Relaxed surfaces of RaYS2 (R-3m)

Miller indices refer to the conventional cell with roughly a = 4.2 Å, c = 21.6 Å. A slab's termination, or an adsorbate's site, needn't be the most stable one. Unless it was free, the lattice is the bulk crystal's, which may come from another functional.

A (10-14) slab with S4Y2 beyond the crystal's formula (6 Ra, 16 S and 8 Y atoms), relaxed in r2SCAN:
30
Lattice="8.2739 0 0 0 8.7323 0 0 0 25.2967" pbc="T T F"
Ra 6.211 2.891 7.894
S 4.178 5.55 7.955
S 8.239 5.548 7.965
S 4.171 0.427 8.399
S 8.245 0.423 8.378
Y 2.075 7.328 8.378
Y 6.206 7.289 8.429
Ra 4.085 4.748 11.03
S 2.07 7.293 11.038
Ra 0.046 4.752 11.054
S 6.205 7.279 11.09
Y 0.013 0.497 11.158
Y 4.133 0.478 11.196
S 6.201 2.354 11.221
S 2.077 2.311 11.352
S 8.265 0.541 13.945
S 4.141 0.498 14.076
Y 2.056 2.356 14.139
Y 6.209 2.375 14.101
S 4.137 4.306 14.206
Ra 2.023 6.833 14.243
S 8.272 4.292 14.259
Ra 6.257 6.837 14.267
S 2.098 2.429 16.919
S 6.172 2.426 16.898
Y 4.136 4.296 16.868
Y 8.268 4.257 16.919
S 2.103 6.037 17.332
S 6.164 6.035 17.341
Ra 4.132 8.694 17.402

A (10-14) slab (5 Ra, 10 S and 5 Y atoms), relaxed in r2SCAN:
20
Lattice="4.1369 0 0 0 8.7323 0 0 0 28.2957" pbc="T T F"
S 0 5.347 7.957
Ra 2.068 2.785 8.07
S 0 0.318 8.257
Y 2.068 7.178 8.408
S 2.068 7.29 11.037
Y 0 0.472 11.131
Ra 0 4.788 11.172
S 2.068 2.343 11.274
S 0 0.524 13.937
Y 2.068 2.406 14.148
Ra 2.068 6.772 14.148
S 0 4.288 14.359
S 2.068 2.47 17.022
Ra 0 0.024 17.124
Y 0 4.341 17.165
S 2.068 6.254 17.258
Y 2.068 6.367 19.888
S 0 4.495 20.039
Ra 2.068 2.028 20.226
S 0 8.198 20.338

A (10-14) slab with S2 beyond the crystal's formula (8 Ra, 18 S and 8 Y atoms), relaxed in r2SCAN:
34
Lattice="4.1369 0 0 0 17.4646 0 0 0 28.2957" pbc="T T F"
Ra 2.068 11.556 7.848
S 0 14.188 8.038
S 0 9.456 8.37
S 0 0.334 8.545
Y 2.068 16.076 8.497
Ra 0 4.675 10.83
S 2.068 7.175 10.927
Y 0 9.093 10.908
S 2.068 15.983 11.145
Ra 0 13.477 11.188
Y 0 0.449 11.254
S 2.068 11.03 11.286
S 2.068 2.306 11.365
S 0 9.269 13.892
Ra 2.068 6.787 14.028
S 0 0.505 14.136
Y 2.068 2.406 14.148
Y 2.068 11.139 14.148
S 0 4.307 14.16
Ra 2.068 15.49 14.268
S 0 13.008 14.404
S 2.068 2.506 16.931
Y 0 4.364 17.041
S 2.068 11.247 17.009
Ra 0 8.8 17.108
S 2.068 6.294 17.151
Y 0 13.184 17.388
S 2.068 15.102 17.368
Ra 0 0.138 17.466
S 0 4.478 19.751
Y 2.068 6.201 19.798
S 0 12.821 19.926
S 0 8.089 20.257
Ra 2.068 10.721 20.448

A (10-14) slab with S4Y2 beyond the crystal's formula (6 Ra, 16 S and 8 Y atoms), relaxed in r2SCAN:
30
Lattice="4.1369 0 0 0 17.4646 0 0 0 25.2967" pbc="T T F"
S 0 5.874 7.708
Ra 2.068 11.731 8.125
S 0 14.172 8.147
Y 2.068 7.446 8.187
S 0 9.376 8.282
S 0 0.267 8.57
Y 2.068 16.039 8.609
Ra 0 4.62 10.543
S 2.068 7.284 10.838
Y 0 0.464 11.239
Y 0 9.265 11.156
S 2.068 2.312 11.298
S 2.068 11.116 11.308
S 2.068 16.015 11.308
Ra 0 13.552 11.357
Ra 2.068 6.766 13.939
S 0 0.541 13.999
S 0 4.302 13.989
S 0 9.202 13.988
Y 2.068 2.388 14.057
Y 2.068 11.052 14.141
S 0 13.033 14.459
Ra 2.068 15.697 14.753
S 2.068 2.586 16.727
Y 0 4.278 16.687
S 2.068 10.941 17.015
Y 0 12.871 17.11
S 2.068 6.145 17.15
Ra 0 8.586 17.171
S 2.068 14.443 17.589

A (10-14) slab with Ra2 beyond the crystal's formula (10 Ra, 16 S and 8 Y atoms), relaxed in r2SCAN:
34
Lattice="4.1369 0 0 0 17.4646 0 0 0 30.9155" pbc="T T F"
Ra 0 15.53 8.088
Ra 2.068 1.854 10.645
S 0 4.517 10.689
S 0 13.245 10.701
Ra 2.068 10.657 10.86
S 0 8.199 11.097
Y 2.068 6.328 11.189
S 0 16.884 11.204
Y 2.068 15.042 11.311
Ra 0 3.858 13.849
S 2.068 6.388 13.821
S 2.068 1.418 14.032
Y 0 8.311 13.995
Ra 0 12.632 13.966
S 2.068 15.115 13.966
Y 0 17.012 14.014
S 2.068 10.178 14.072
S 0 8.354 16.844
Y 2.068 1.52 16.901
S 0 3.417 16.95
Ra 2.068 5.9 16.95
Y 2.068 10.221 16.92
S 0 17.114 16.883
S 0 12.144 17.095
Ra 2.068 14.674 17.066
Y 0 3.49 19.605
S 2.068 1.648 19.711
Y 0 12.204 19.726
S 2.068 10.333 19.819
Ra 0 7.875 20.055
S 2.068 5.287 20.215
S 2.068 14.014 20.227
Ra 0 16.678 20.27
Ra 2.068 3.001 22.828

A (10-14) slab with Ra2 beyond the crystal's formula (6 Ra, 8 S and 4 Y atoms), relaxed in r2SCAN:
18
Lattice="4.1369 0 0 0 8.7323 0 0 0 30.9155" pbc="T T F"
Ra 0 6.78 8.054
Ra 2.068 1.863 10.607
S 0 4.546 10.629
S 0 8.169 11.199
Y 2.068 6.327 11.279
Ra 0 3.862 13.86
S 2.068 6.368 13.942
S 2.068 1.413 14.033
Y 0 8.273 14.008
Y 2.068 1.527 16.908
S 0 8.386 16.882
S 0 3.431 16.973
Ra 2.068 5.938 17.056
Y 0 3.472 19.637
S 2.068 1.63 19.716
S 2.068 5.254 20.286
Ra 0 7.936 20.308
Ra 2.068 3.019 22.862
